Relaxed surfaces of Pd5Fe2Pt2 (C2/m)

Miller indices refer to the conventional cell with roughly a = 4.8 Å, b = 8.3 Å, c = 6.6 Å, beta = 89.5°. A slab's termination, or an adsorbate's site, needn't be the most stable one. Unless it was free, the lattice is the bulk crystal's, which may come from another functional.

A (001) slab (4 Fe, 10 Pd and 4 Pt atoms, net moment 17.5 μB), relaxed in RPBE:
18
Lattice="4.8538 0 0 2.4297 4.2019 0 0 0 25.373" pbc="T T F"
Pd 0.856 1.394 7.125
Pd 5.648 4.159 7.125
Pt 3.285 2.718 7.22
Pd 4.843 0.018 9.332
Fe 2.435 1.396 9.317
Fe 4.856 2.793 9.317
Pd 1.635 0.022 11.506
Pt 4.008 1.466 11.482
Pd 6.446 2.798 11.506
Pd 0.825 1.425 13.867
Pt 3.263 2.757 13.891
Pd 5.637 4.201 13.867
Pd 4.852 0.003 16.041
Fe 2.415 1.43 16.056
Fe 4.836 2.827 16.056
Pd 1.623 0.064 18.248
Pt 3.986 1.504 18.153
Pd 6.415 2.829 18.248

A (001) slab (12 Fe, 30 Pd and 12 Pt atoms, net moment 52.3 μB), relaxed in RPBE with the first 27 atoms held:
54
Lattice="0.0056 8.4037 0 -7.2778 4.2019 0 0 0 25.373" pbc="T T F"
Pd -4.059 4.159 5.875
Pd -6.422 5.596 5.875
Pd -1.568 5.596 5.875
Pd -6.483 8.36 5.875
Pd -1.629 8.36 5.875
Pd -3.992 9.797 5.875
Pt -1.568 2.718 5.97
Pt -3.992 6.92 5.97
Pt -6.416 11.122 5.97
Pd -0.011 0.018 8.082
Fe -2.419 1.396 8.067
Fe 0.002 2.793 8.067
Pd -2.435 4.22 8.082
Fe -4.843 5.598 8.067
Fe -2.422 6.994 8.067
Pd -4.859 8.422 8.082
Fe -7.267 9.799 8.067
Fe -4.846 11.196 8.067
Pt -0.846 1.466 10.232
Pt -3.27 5.668 10.232
Pt -5.694 9.87 10.232
Pd -3.262 2.798 10.256
Pd -5.643 4.224 10.256
Pd -0.789 4.224 10.256
Pd -5.686 7 10.256
Pd -0.832 7 10.256
Pd -3.213 8.426 10.256
Pt -1.594 2.754 12.643
Pd -4.075 4.197 12.619
Pd -6.455 5.625 12.618
Pd -1.601 5.625 12.618
Pt -4.019 6.957 12.643
Pd -6.5 8.4 12.619
Pd -1.648 8.399 12.617
Pd -4.027 9.827 12.619
Pt -6.443 11.159 12.643
Pd -0.027 0.018 14.791
Fe -2.439 1.42 14.811
Fe -0.019 2.811 14.811
Pd -2.437 4.222 14.793
Fe -4.86 5.622 14.809
Fe -0.008 5.619 14.812
Fe -2.443 7.014 14.812
Pd -4.867 8.422 14.794
Fe -4.869 11.214 14.812
Pt -1.582 2.721 16.916
Pt -4.005 6.923 16.916
Pt -6.43 11.127 16.915
Pd -4.079 4.167 16.995
Pd -6.437 5.604 16.993
Pd -1.585 5.606 17.004
Pd -6.499 8.37 17.004
Pd -1.646 8.37 17.002
Pd -4.01 9.808 17.003
